Relaxed structures from a DFT study of these cases:
- MoOF4 adsorbed on a full inhibitor layer of acetic acid (bound by AcOH + OH* → C2H3O2* + H2O; 3.4 per nm²) on amorphous SiO2 with 4.1 OH per nm²
- the reaction [C2H3O2]* + MoOF4 → F* + [C2H3O2]MoOF3 at a full inhibitor layer of acetic acid (bound by AcOH + OH* → C2H3O2* + H2O; 3.4 per nm²) on amorphous SiO2 with 4.1 OH per nm²
- the reaction MoOF4 → MoOF3* + F* at a full inhibitor layer of acetic acid (bound by AcOH + OH* → C2H3O2* + H2O; 3.4 per nm²) on amorphous SiO2 with 4.1 OH per nm²
- the reaction O-H* + MoOF4 → O-MoOF3* + HF at a full inhibitor layer of acetic acid (bound by AcOH + OH* → C2H3O2* + H2O; 3.4 per nm²) on amorphous SiO2 with 4.1 OH per nm²
- MoOF4 adsorbed on a full inhibitor layer of acetic acid (bound by AcOH + OH* → C2H3O2* + H2O; 3.4 per nm²), less one molecule per cell, on amorphous SiO2 with 4.1 OH per nm²
- the reaction [C2H3O2]* + MoOF4 → F* + [C2H3O2]MoOF3 at a full inhibitor layer of acetic acid (bound by AcOH + OH* → C2H3O2* + H2O; 3.4 per nm²), less one molecule per cell, on amorphous SiO2 with 4.1 OH per nm²
- the reaction O-H* + MoOF4 → O-MoOF3* + HF at a full inhibitor layer of acetic acid (bound by AcOH + OH* → C2H3O2* + H2O; 3.4 per nm²), less one molecule per cell, on amorphous SiO2 with 4.1 OH per nm²
- the reaction MoOF4 → MoOF3* + F* at a full inhibitor layer of acetic acid (bound by AcOH + OH* → C2H3O2* + H2O; 3.4 per nm²), less one molecule per cell, on amorphous SiO2 with 4.1 OH per nm²

They can include metastable forms and reference structures, such as a clean host or a free molecule. Learned potentials proposed many of the starting structures, and made any amorphous part.

A slab (C8F4H20MoO65Si29), relaxed in r2SCAN+rVV10 with the first 34 atoms held:
127
Lattice="12.0481 0 0 -0.1842 12.0409 0 0 0 27.5" pbc="T T F"
H 6.495 8.504 6
H 1.397 2.37 6.221
H 5.891 4.253 6.189
H 11.44 11.547 6.235
O 0.269 11.591 6.618
O 0.771 2.226 6.933
O 8.161 3.645 7.092
H 10.633 4.226 7.212
Si 6.606 3.958 7.436
Si 6.571 8.685 7.449
Si 0.771 0.764 7.654
O 7.192 10.182 7.743
H 2.94 4.14 7.884
Si 9.444 3.98 8.027
O 5.941 2.668 8.148
O 7.549 7.546 8.092
O 5.076 8.57 8.086
O 2.237 0.405 8.21
O 6.488 5.182 8.481
O 9.145 0.083 8.704
O 11.695 0.874 8.784
O 9.067 5.368 8.81
O 3.884 10.753 8.875
O 9.703 2.679 8.951
Si 7.654 6.183 8.968
Si 7.948 10.878 9
Si 3.326 0.06 9.347
Si 10.2 1.178 9.301
Si 4.285 9.267 9.312
O 8.806 9.659 9.647
O 2.968 8.441 9.835
O 6.863 11.426 10.101
O 5.329 9.28 10.562
O 2.308 11.819 10.685
Si 2.994 4.301 9.33
O 2.977 5.895 9.471
O 4.47 1.168 9.664
Si 5.349 2.529 9.656
O 4.368 3.757 9.982
O 1.794 3.582 10.153
O 7.308 6.47 10.511
Si 2.843 7.025 10.588
O 6.536 2.678 10.761
O 10.336 1.104 10.908
Si 9.21 9.494 11.216
O 1.417 6.785 11.33
O 10.693 10.024 11.498
O 11.749 3.274 11.582
O 4.145 7.029 11.572
Si 1.322 3.309 11.683
O 9.018 7.982 11.733
Si 7.107 11.495 11.711
O 9.049 3.186 11.774
Si 10.46 2.372 11.924
Si 7.686 7.082 11.945
Si 4.988 8.387 11.92
Si 7.591 2.49 11.968
Si 2.024 0.286 12.14
O 7.879 0.905 12.052
O 8.21 10.402 12.095
O 1.984 1.918 12.222
O 0.339 11.814 12.357
O 6.428 7.948 12.519
O 1.748 4.565 12.646
Si 1.217 6.101 12.802
Si 11.436 10.61 12.808
O 5.891 11.253 12.757
O 4.019 9.221 12.905
O 8.035 5.899 12.977
O 2.806 11.587 13.209
O 10.728 1.826 13.418
O 11.757 6.05 13.431
O 0.231 9.35 13.361
O 7.049 2.892 13.452
O 1.952 7.211 13.746
O 10.391 11.261 13.894
Si 3.372 10.267 13.958
Si 10.206 0.706 14.441
Si 1.146 8.485 14.382
Si 5.887 11.388 14.392
Si 8.526 5.754 14.499
O 8.646 1.031 14.704
Si 7.31 1.94 14.745
O 9.109 4.265 14.72
O 6.083 0.898 14.79
O 9.687 6.842 14.849
Si 11.269 6.522 14.92
O 2.278 9.513 14.896
O 7.16 10.513 14.976
O 4.538 10.738 14.963
F 1.306 0.312 15.178
O 7.166 6.127 15.376
O 0.083 7.81 15.416
H 9.502 4.083 15.587
H 9.521 9.75 15.81
O 10.886 0.866 15.93
O 1.585 5.12 15.998
O 11.405 5.366 16.093
O 7.204 2.763 16.17
C 7.641 10.638 16.245
H 8.318 8.631 16.397
F -0.158 10.498 16.402
H 10.364 1.486 16.487
C 8.71 9.64 16.533
C 0.568 5.025 16.632
C 7.095 5.962 16.713
H 4.985 5.75 16.789
Mo 0.792 0.06 16.946
H 5.55 7.394 16.983
O 7.231 11.477 17.008
O 9.24 2.636 17.11
F 1.015 1.884 17.191
C 8.03 2.699 17.229
C 5.763 6.359 17.256
O 8.028 5.535 17.354
H 9.087 9.774 17.542
O 2.009 11.54 17.632
C 0.429 4.597 18.053
H 11.656 3.888 18.156
H 5.744 6.242 18.335
F 11.683 0.067 18.39
H 1.358 4.167 18.41
C 7.311 2.693 18.527
H 6.47 3.383 18.502
H 0.169 5.48 18.642
H 6.913 1.683 18.662
H 7.994 2.932 19.337

A slab (C8H20O64Si29), relaxed in r2SCAN+rVV10 with the first 34 atoms held:
121
Lattice="12.0481 0 0 -0.1842 12.0409 0 0 0 27.5" pbc="T T F"
H 6.495 8.504 6
H 1.397 2.37 6.221
H 5.891 4.253 6.189
H 11.44 11.547 6.235
O 0.269 11.591 6.618
O 0.771 2.226 6.933
O 8.161 3.645 7.092
H 10.633 4.226 7.212
Si 6.606 3.958 7.436
Si 6.571 8.685 7.449
Si 0.771 0.764 7.654
O 7.192 10.182 7.743
H 2.94 4.14 7.884
Si 9.444 3.98 8.027
O 5.941 2.668 8.148
O 7.549 7.546 8.092
O 5.076 8.57 8.086
O 2.237 0.405 8.21
O 6.488 5.182 8.481
O 9.145 0.083 8.704
O 11.695 0.874 8.784
O 9.067 5.368 8.81
O 3.884 10.753 8.875
O 9.703 2.679 8.951
Si 7.654 6.183 8.968
Si 7.948 10.878 9
Si 3.326 0.06 9.347
Si 10.2 1.178 9.301
Si 4.285 9.267 9.312
O 8.806 9.659 9.647
O 2.968 8.441 9.835
O 6.863 11.426 10.101
O 5.329 9.28 10.562
O 2.308 11.819 10.685
Si 2.996 4.301 9.328
O 2.991 5.895 9.473
O 4.471 1.166 9.664
Si 5.35 2.526 9.657
O 4.366 3.751 9.984
O 1.788 3.583 10.138
O 7.311 6.469 10.514
Si 2.843 7.026 10.587
O 6.533 2.67 10.767
O 10.333 1.099 10.906
Si 9.21 9.493 11.213
O 1.412 6.785 11.316
O 10.697 10.02 11.479
O 11.739 3.273 11.57
O 4.136 7.037 11.583
Si 1.309 3.313 11.666
O 9.018 7.983 11.734
Si 7.11 11.493 11.711
O 9.045 3.183 11.768
Si 10.455 2.365 11.926
Si 7.684 7.087 11.949
Si 4.982 8.396 11.923
Si 7.592 2.483 11.972
Si 2.014 0.295 12.134
O 7.886 0.9 12.055
O 8.209 10.396 12.093
O 1.976 1.924 12.21
O 0.331 11.822 12.357
O 6.421 7.951 12.521
O 1.741 4.568 12.625
Si 1.217 6.103 12.789
Si 11.426 10.612 12.793
O 5.891 11.257 12.757
O 4.006 9.25 12.889
O 8.046 5.916 12.99
O 0.233 9.355 13.344
O 2.763 11.617 13.252
O 10.728 1.819 13.413
O 11.752 6.073 13.411
O 7.055 2.876 13.46
O 1.959 7.222 13.721
O 10.379 11.251 13.87
Si 3.363 10.282 13.959
Si 1.15 8.488 14.358
Si 5.894 11.383 14.393
Si 10.248 0.699 14.47
Si 8.541 5.742 14.508
O 8.675 1.023 14.73
O 9.124 4.252 14.692
O 6.11 0.887 14.81
Si 7.34 1.927 14.753
Si 11.288 6.521 14.913
O 9.703 6.822 14.887
O 2.271 9.519 14.891
O 7.162 10.491 14.965
O 4.537 10.743 14.958
O 7.18 6.107 15.388
O 0.091 7.821 15.406
H 9.46 3.993 15.566
O 1.603 4.993 15.605
H 9.549 9.797 15.767
O 11.025 0.793 15.882
O 11.477 5.319 16.041
O 7.23 2.762 16.174
C 7.641 10.598 16.235
C 0.641 4.757 16.291
H 8.396 8.615 16.329
H 10.597 1.399 16.502
C 8.749 9.634 16.491
C 7.094 5.94 16.723
H 4.99 5.679 16.773
H 5.511 7.339 16.959
O 7.198 11.394 17.025
O 9.296 2.736 17.051
C 8.091 2.715 17.209
C 5.745 6.312 17.245
H 11.822 3.178 17.42
O 8.023 5.532 17.38
C 0.612 3.869 17.487
H 9.121 9.752 17.504
H 1.552 3.333 17.578
H 5.716 6.203 18.325
H 0.44 4.482 18.373
C 7.41 2.617 18.526
H 7.059 1.586 18.628
H 6.541 3.27 18.551
H 8.102 2.856 19.326

A slab (C8H20O64Si29), relaxed in r2SCAN+rVV10 with the first 34 atoms held:
121
Lattice="12.0481 0 0 -0.1842 12.0409 0 0 0 27.5" pbc="T T F"
H 6.495 8.504 6
H 1.397 2.37 6.221
H 5.891 4.253 6.189
H 11.44 11.547 6.235
O 0.269 11.591 6.618
O 0.771 2.226 6.933
O 8.161 3.645 7.092
H 10.633 4.226 7.212
Si 6.606 3.958 7.436
Si 6.571 8.685 7.449
Si 0.771 0.764 7.654
O 7.192 10.182 7.743
H 2.94 4.14 7.884
Si 9.444 3.98 8.027
O 5.941 2.668 8.148
O 7.549 7.546 8.092
O 5.076 8.57 8.086
O 2.237 0.405 8.21
O 6.488 5.182 8.481
O 9.145 0.083 8.704
O 11.695 0.874 8.784
O 9.067 5.368 8.81
O 3.884 10.753 8.875
O 9.703 2.679 8.951
Si 7.654 6.183 8.968
Si 7.948 10.878 9
Si 3.326 0.06 9.347
Si 10.2 1.178 9.301
Si 4.285 9.267 9.312
O 8.806 9.659 9.647
O 2.968 8.441 9.835
O 6.863 11.426 10.101
O 5.329 9.28 10.562
O 2.308 11.819 10.685
Si 3 4.298 9.326
O 3.006 5.892 9.468
O 4.472 1.164 9.663
Si 5.351 2.522 9.655
O 4.368 3.747 9.988
O 1.789 3.576 10.128
O 7.315 6.459 10.522
Si 2.845 7.023 10.58
O 6.538 2.661 10.759
O 10.339 1.102 10.906
Si 9.201 9.485 11.218
O 1.411 6.778 11.296
O 10.685 10.014 11.494
O 11.742 3.28 11.57
O 4.133 7.039 11.585
Si 1.313 3.313 11.658
O 9.008 7.974 11.744
Si 7.106 11.49 11.712
O 9.047 3.181 11.759
Si 10.46 2.368 11.925
Si 4.971 8.405 11.92
Si 7.599 2.473 11.96
Si 7.67 7.085 11.962
Si 2.005 0.291 12.133
O 7.897 0.892 12.052
O 8.194 10.384 12.095
O 1.97 1.921 12.208
O 0.323 11.815 12.352
O 6.408 7.96 12.522
O 1.763 4.569 12.605
Si 1.228 6.102 12.774
Si 11.417 10.611 12.805
O 5.881 11.269 12.752
O 4 9.256 12.89
O 7.975 5.936 13.047
O 2.75 11.616 13.255
O 10.734 1.819 13.409
O 7.043 2.867 13.44
O 11.762 6.065 13.382
O 0.219 9.357 13.363
O 1.966 7.234 13.691
O 10.375 11.257 13.884
Si 3.354 10.285 13.965
H 5.614 4.796 14.075
H 5.171 6.481 14.276
Si 1.15 8.48 14.359
Si 5.889 11.383 14.392
Si 10.244 0.709 14.473
Si 8.558 5.698 14.532
O 9.201 4.219 14.573
O 8.674 1.041 14.73
Si 7.331 1.928 14.744
O 6.105 0.888 14.812
C 5.219 5.52 14.791
Si 11.308 6.486 14.894
O 9.725 6.783 14.884
O 2.267 9.514 14.894
O 7.15 10.483 14.95
O 4.529 10.752 14.957
H 4.223 5.232 15.118
H 9.503 3.877 15.434
O 0.104 7.786 15.4
O 1.635 5.005 15.469
O 7.437 5.937 15.693
H 9.441 9.565 15.712
O 11.017 0.828 15.887
O 11.522 5.251 15.988
C 6.124 5.648 15.972
O 7.208 2.814 16.127
C 0.69 4.67 16.142
C 7.646 10.577 16.221
H 8.21 8.545 16.427
H 10.587 1.431 16.508
C 8.674 9.532 16.486
H 0.523 2.64 16.646
O 9.273 2.912 16.995
O 7.268 11.42 16.994
O 5.788 5.561 17.118
C 8.066 2.896 17.161
C 0.707 3.586 17.165
H 9.111 9.681 17.469
H 1.696 3.532 17.614
H 11.979 3.724 17.913
H 6.727 3.884 18.44
C 7.379 3.007 18.47
H 6.744 2.131 18.609
H 8.106 3.09 19.272

A slab (C8H20O64Si29), relaxed in r2SCAN+rVV10 with the first 34 atoms held:
121
Lattice="12.0481 0 0 -0.1842 12.0409 0 0 0 27.5" pbc="T T F"
H 6.495 8.504 6
H 1.397 2.37 6.221
H 5.891 4.253 6.189
H 11.44 11.547 6.235
O 0.269 11.591 6.618
O 0.771 2.226 6.933
O 8.161 3.645 7.092
H 10.633 4.226 7.212
Si 6.606 3.958 7.436
Si 6.571 8.685 7.449
Si 0.771 0.764 7.654
O 7.192 10.182 7.743
H 2.94 4.14 7.884
Si 9.444 3.98 8.027
O 5.941 2.668 8.148
O 7.549 7.546 8.092
O 5.076 8.57 8.086
O 2.237 0.405 8.21
O 6.488 5.182 8.481
O 9.145 0.083 8.704
O 11.695 0.874 8.784
O 9.067 5.368 8.81
O 3.884 10.753 8.875
O 9.703 2.679 8.951
Si 7.654 6.183 8.968
Si 7.948 10.878 9
Si 3.326 0.06 9.347
Si 10.2 1.178 9.301
Si 4.285 9.267 9.312
O 8.806 9.659 9.647
O 2.968 8.441 9.835
O 6.863 11.426 10.101
O 5.329 9.28 10.562
O 2.308 11.819 10.685
Si 2.997 4.297 9.327
O 2.993 5.891 9.476
O 4.471 1.165 9.663
Si 5.35 2.524 9.655
O 4.367 3.749 9.986
O 1.788 3.569 10.126
O 7.313 6.461 10.522
Si 2.841 7.025 10.586
O 6.535 2.662 10.762
O 10.338 1.1 10.905
Si 9.203 9.484 11.217
O 1.41 6.791 11.312
O 10.688 10.009 11.492
O 11.74 3.28 11.566
O 4.134 7.04 11.586
Si 1.311 3.311 11.657
O 9.007 7.973 11.743
Si 7.108 11.489 11.712
O 9.047 3.181 11.754
Si 10.459 2.368 11.922
Si 4.971 8.407 11.92
Si 7.599 2.473 11.96
Si 7.668 7.086 11.961
Si 2.006 0.291 12.133
O 7.896 0.892 12.054
O 8.198 10.385 12.094
O 1.969 1.921 12.209
O 0.325 11.813 12.35
O 6.407 7.963 12.523
O 1.762 4.57 12.6
Si 1.226 6.1 12.784
Si 11.422 10.605 12.802
O 5.884 11.262 12.753
O 3.997 9.256 12.889
O 7.967 5.936 13.046
O 2.753 11.619 13.255
O 10.734 1.816 13.405
O 7.054 2.867 13.445
O 11.76 6.065 13.393
O 0.232 9.351 13.351
O 1.968 7.218 13.716
O 10.382 11.251 13.883
Si 3.356 10.287 13.965
H 5.603 4.786 14.089
H 5.184 6.477 14.284
Si 1.154 8.48 14.36
Si 5.894 11.379 14.393
Si 10.259 0.705 14.473
Si 8.556 5.705 14.528
O 9.213 4.232 14.569
O 8.689 1.036 14.738
Si 7.344 1.922 14.744
O 6.117 0.884 14.81
C 5.22 5.517 14.803
Si 11.296 6.503 14.898
O 9.715 6.804 14.87
O 2.269 9.515 14.895
O 7.155 10.479 14.953
O 4.532 10.752 14.957
H 4.222 5.241 15.133
H 9.504 3.886 15.432
O 0.098 7.8 15.401
O 1.581 4.904 15.475
O 7.44 5.935 15.695
H 9.448 9.576 15.721
O 11.052 0.819 15.874
O 11.495 5.298 16.024
C 6.131 5.633 15.981
O 7.223 2.808 16.127
C 0.643 4.683 16.202
C 7.645 10.577 16.227
H 8.225 8.552 16.442
H 10.667 1.454 16.49
C 8.681 9.542 16.496
O 9.288 2.92 16.991
O 7.257 11.417 16.998
O 5.804 5.527 17.128
H 1.332 2.933 17.185
C 8.082 2.883 17.161
C 0.658 3.764 17.378
H 9.118 9.699 17.477
H 11.705 3.422 17.628
H 1.049 4.327 18.23
C 7.398 2.954 18.474
H 6.736 3.823 18.466
H 6.774 2.067 18.593
H 8.125 3.027 19.276

A slab (C8F4H20MoO65Si29), relaxed in r2SCAN+rVV10 with the first 34 atoms held:
127
Lattice="12.0481 0 0 -0.1842 12.0409 0 0 0 27.5" pbc="T T F"
H 6.495 8.504 6
H 1.397 2.37 6.221
H 5.891 4.253 6.189
H 11.44 11.547 6.235
O 0.269 11.591 6.618
O 0.771 2.226 6.933
O 8.161 3.645 7.092
H 10.633 4.226 7.212
Si 6.606 3.958 7.436
Si 6.571 8.685 7.449
Si 0.771 0.764 7.654
O 7.192 10.182 7.743
H 2.94 4.14 7.884
Si 9.444 3.98 8.027
O 5.941 2.668 8.148
O 7.549 7.546 8.092
O 5.076 8.57 8.086
O 2.237 0.405 8.21
O 6.488 5.182 8.481
O 9.145 0.083 8.704
O 11.695 0.874 8.784
O 9.067 5.368 8.81
O 3.884 10.753 8.875
O 9.703 2.679 8.951
Si 7.654 6.183 8.968
Si 7.948 10.878 9
Si 3.326 0.06 9.347
Si 10.2 1.178 9.301
Si 4.285 9.267 9.312
O 8.806 9.659 9.647
O 2.968 8.441 9.835
O 6.863 11.426 10.101
O 5.329 9.28 10.562
O 2.308 11.819 10.685
Si 3 4.301 9.326
O 2.998 5.895 9.472
O 4.47 1.165 9.662
Si 5.348 2.523 9.654
O 4.369 3.751 9.986
O 1.791 3.574 10.123
O 7.323 6.454 10.526
Si 2.839 7.025 10.586
O 6.533 2.655 10.763
O 10.335 1.105 10.906
Si 9.202 9.485 11.218
O 1.406 6.783 11.305
O 10.685 10.019 11.493
O 11.741 3.289 11.556
O 4.132 7.039 11.586
O 9.042 3.19 11.74
Si 1.314 3.319 11.655
O 9.01 7.975 11.745
Si 7.107 11.491 11.709
Si 10.458 2.384 11.908
Si 4.973 8.403 11.92
Si 7.6 2.476 11.957
Si 7.676 7.081 11.967
Si 2.002 0.295 12.131
O 7.896 0.894 12.071
O 8.197 10.388 12.092
O 1.967 1.925 12.203
O 0.314 11.829 12.357
O 6.41 7.953 12.521
O 1.761 4.575 12.6
O 5.873 11.263 12.734
Si 1.222 6.106 12.787
Si 11.413 10.618 12.805
O 4.005 9.257 12.888
O 7.989 5.936 13.055
O 2.745 11.617 13.251
O 10.72 1.843 13.398
O 7.068 2.881 13.446
O 11.758 6.064 13.4
O 0.22 9.375 13.368
O 1.958 7.247 13.695
O 10.355 11.268 13.875
H 5.549 4.962 14.034
Si 3.355 10.287 13.961
Si 1.146 8.497 14.367
Si 5.891 11.372 14.373
Si 10.254 0.728 14.453
Si 8.568 5.688 14.541
H 5.134 6.611 14.466
O 9.223 4.21 14.579
Si 7.342 1.921 14.732
O 6.125 0.88 14.778
O 8.701 1.052 14.788
C 5.19 5.591 14.852
Si 11.316 6.49 14.917
O 9.73 6.768 14.912
O 2.279 9.515 14.892
O 7.152 10.463 14.916
O 4.529 10.76 14.951
H 4.204 5.268 15.177
H 9.518 3.883 15.446
O 1.682 5.051 15.438
O 0.1 7.804 15.402
O 7.441 5.903 15.697
O 11.091 0.908 15.826
H 9.317 9.426 15.926
C 6.145 5.558 16
O 7.185 2.788 16.131
O 11.598 5.325 16.065
C 7.494 10.47 16.244
C 0.84 4.934 16.295
H 7.96 8.411 16.364
C 8.439 9.369 16.574
O 0.142 10.699 16.652
O 9.194 2.966 17.038
O 7.044 11.289 17.003
O 5.867 5.307 17.137
F 1.266 1.189 17.203
C 7.986 2.776 17.186
Mo 11.841 0.073 17.342
H 8.73 9.428 17.617
H 2.061 3.99 17.742
C 1.07 4.427 17.671
F 9.932 11.621 17.849
H 10.216 2.438 17.885
H 0.311 3.702 17.956
H 6.848 1.552 18.441
F 10.984 2.022 18.362
H 0.989 5.274 18.358
C 7.311 2.542 18.478
H 6.513 3.28 18.58
F 0.078 11.858 19.115
H 8.013 2.606 19.304

A slab (C8F3H19MoO65Si29), relaxed in r2SCAN+rVV10 with the first 34 atoms held:
125
Lattice="12.0481 0 0 -0.1842 12.0409 0 0 0 27.5" pbc="T T F"
H 6.495 8.504 6
H 1.397 2.37 6.221
H 5.891 4.253 6.189
H 11.44 11.547 6.235
O 0.269 11.591 6.618
O 0.771 2.226 6.933
O 8.161 3.645 7.092
H 10.633 4.226 7.212
Si 6.606 3.958 7.436
Si 6.571 8.685 7.449
Si 0.771 0.764 7.654
O 7.192 10.182 7.743
H 2.94 4.14 7.884
Si 9.444 3.98 8.027
O 5.941 2.668 8.148
O 7.549 7.546 8.092
O 5.076 8.57 8.086
O 2.237 0.405 8.21
O 6.488 5.182 8.481
O 9.145 0.083 8.704
O 11.695 0.874 8.784
O 9.067 5.368 8.81
O 3.884 10.753 8.875
O 9.703 2.679 8.951
Si 7.654 6.183 8.968
Si 7.948 10.878 9
Si 3.326 0.06 9.347
Si 10.2 1.178 9.301
Si 4.285 9.267 9.312
O 8.806 9.659 9.647
O 2.968 8.441 9.835
O 6.863 11.426 10.101
O 5.329 9.28 10.562
O 2.308 11.819 10.685
Si 3.003 4.297 9.327
O 2.995 5.891 9.474
O 4.47 1.165 9.661
Si 5.352 2.521 9.656
O 4.374 3.751 9.987
O 1.797 3.567 10.127
O 7.315 6.46 10.521
Si 2.845 7.025 10.586
O 6.537 2.644 10.764
O 10.345 1.108 10.906
Si 9.206 9.479 11.214
O 1.414 6.79 11.312
O 10.693 10.01 11.485
O 11.746 3.295 11.561
O 4.14 7.036 11.581
Si 1.319 3.314 11.658
O 9.014 7.969 11.739
Si 7.111 11.486 11.712
O 9.042 3.186 11.75
Si 10.461 2.389 11.907
Si 4.977 8.402 11.921
Si 7.6 2.466 11.966
Si 7.674 7.081 11.962
Si 2.014 0.289 12.138
O 7.911 0.885 12.066
O 8.202 10.382 12.091
O 1.965 1.919 12.21
O 0.332 11.808 12.374
O 6.415 7.961 12.52
O 1.77 4.572 12.601
Si 1.23 6.102 12.787
Si 11.418 10.602 12.8
O 5.887 11.258 12.75
O 4.005 9.242 12.897
O 7.978 5.93 13.041
O 2.78 11.608 13.233
O 10.735 1.84 13.397
O 7.056 2.86 13.448
O 11.766 6.058 13.394
O 0.202 9.351 13.384
O 1.966 7.228 13.715
O 10.348 11.26 13.86
Si 3.364 10.283 13.965
H 5.595 4.828 14.089
Si 10.231 0.72 14.424
H 5.111 6.491 14.366
Si 1.148 8.48 14.375
Si 5.901 11.37 14.391
Si 8.554 5.709 14.534
O 9.195 4.233 14.601
O 6.129 0.873 14.807
O 8.702 1.066 14.788
Si 7.333 1.938 14.766
C 5.202 5.513 14.843
Si 11.298 6.492 14.901
O 9.72 6.804 14.865
O 2.266 9.523 14.891
O 7.17 10.475 14.941
O 4.541 10.741 14.958
H 4.226 5.182 15.187
O 0.106 7.781 15.413
H 9.408 3.887 15.498
O 1.583 4.885 15.472
F 1.559 0.598 15.592
O 7.43 5.981 15.682
H 9.437 9.528 15.725
O 11.075 0.856 15.819
O 11.496 5.28 16.017
C 6.142 5.622 16
O 7.184 2.822 16.132
C 0.635 4.65 16.181
C 7.639 10.554 16.226
H 8.204 8.527 16.456
C 8.67 9.514 16.5
O 0.017 10.571 16.822
Mo 0.338 0.178 16.937
O 9.204 3.157 17.041
O 7.238 11.382 17.001
C 8.023 2.928 17.193
O 5.853 5.473 17.152
H 1.492 3.043 17.271
H 11.72 3.131 17.323
C 0.614 3.683 17.316
H 9.105 9.67 17.482
F 1.772 0.527 18.06
H 0.642 4.244 18.253
F 11.341 0.639 18.39
H 6.865 1.775 18.514
C 7.328 2.763 18.491
H 6.531 3.507 18.548
H 8.027 2.881 19.312

A slab (C8H20O64Si29), relaxed in r2SCAN+rVV10 with the first 34 atoms held:
121
Lattice="12.0481 0 0 -0.1842 12.0409 0 0 0 27.5" pbc="T T F"
H 6.495 8.504 6
H 1.397 2.37 6.221
H 5.891 4.253 6.189
H 11.44 11.547 6.235
O 0.269 11.591 6.618
O 0.771 2.226 6.933
O 8.161 3.645 7.092
H 10.633 4.226 7.212
Si 6.606 3.958 7.436
Si 6.571 8.685 7.449
Si 0.771 0.764 7.654
O 7.192 10.182 7.743
H 2.94 4.14 7.884
Si 9.444 3.98 8.027
O 5.941 2.668 8.148
O 7.549 7.546 8.092
O 5.076 8.57 8.086
O 2.237 0.405 8.21
O 6.488 5.182 8.481
O 9.145 0.083 8.704
O 11.695 0.874 8.784
O 9.067 5.368 8.81
O 3.884 10.753 8.875
O 9.703 2.679 8.951
Si 7.654 6.183 8.968
Si 7.948 10.878 9
Si 3.326 0.06 9.347
Si 10.2 1.178 9.301
Si 4.285 9.267 9.312
O 8.806 9.659 9.647
O 2.968 8.441 9.835
O 6.863 11.426 10.101
O 5.329 9.28 10.562
O 2.308 11.819 10.685
Si 2.999 4.3 9.327
O 3.001 5.895 9.466
O 4.471 1.165 9.664
Si 5.351 2.524 9.657
O 4.366 3.748 9.985
O 1.789 3.585 10.137
O 7.312 6.466 10.515
Si 2.846 7.023 10.581
O 6.534 2.667 10.765
O 10.334 1.1 10.907
Si 9.207 9.492 11.215
O 1.411 6.776 11.3
O 10.693 10.021 11.486
O 11.739 3.273 11.57
O 4.135 7.036 11.582
Si 1.31 3.314 11.665
O 9.016 7.982 11.735
Si 7.108 11.494 11.711
O 9.044 3.184 11.768
Si 10.454 2.366 11.926
Si 4.981 8.395 11.922
Si 7.591 2.482 11.972
Si 7.683 7.085 11.951
Si 2.01 0.292 12.134
O 7.888 0.899 12.056
O 8.202 10.394 12.093
O 1.973 1.923 12.211
O 0.328 11.819 12.359
O 6.419 7.949 12.521
O 1.742 4.567 12.624
Si 1.219 6.105 12.778
Si 11.419 10.614 12.801
O 5.885 11.262 12.752
O 4.007 9.25 12.889
O 8.046 5.918 12.997
O 2.758 11.614 13.252
O 10.723 1.824 13.415
O 11.754 6.073 13.397
O 0.217 9.359 13.366
O 7.049 2.877 13.457
O 1.957 7.233 13.699
O 10.371 11.258 13.875
Si 3.36 10.279 13.96
Si 1.147 8.484 14.361
Si 5.888 11.388 14.388
Si 10.237 0.706 14.471
Si 8.538 5.742 14.515
O 8.666 1.028 14.734
O 9.102 4.245 14.701
O 6.101 0.891 14.806
Si 7.33 1.934 14.754
Si 11.3 6.501 14.908
O 9.715 6.806 14.897
O 2.27 9.514 14.893
O 7.158 10.497 14.956
O 4.533 10.746 14.957
O 7.188 6.139 15.396
O 0.101 7.798 15.411
H 9.45 3.992 15.572
O 1.635 5.045 15.587
H 9.561 9.839 15.83
O 11.012 0.808 15.886
O 11.492 5.257 15.992
O 7.217 2.761 16.177
C 0.658 4.683 16.194
H 8.399 8.609 16.242
C 7.621 10.588 16.232
H 10.573 1.408 16.506
C 8.722 9.619 16.493
H 0.439 2.642 16.629
H 4.971 5.95 16.723
C 7.098 5.977 16.733
O 7.171 11.378 17.026
O 9.282 2.735 17.058
H 5.677 7.512 17.078
C 8.077 2.71 17.214
C 0.62 3.568 17.182
C 5.782 6.44 17.264
O 8.004 5.512 17.384
H 9.037 9.679 17.53
H 1.588 3.48 17.668
H 11.864 3.695 17.902
H 5.714 6.241 18.329
C 7.394 2.599 18.528
H 7.051 1.565 18.623
H 6.519 3.244 18.557
H 8.083 2.838 19.332
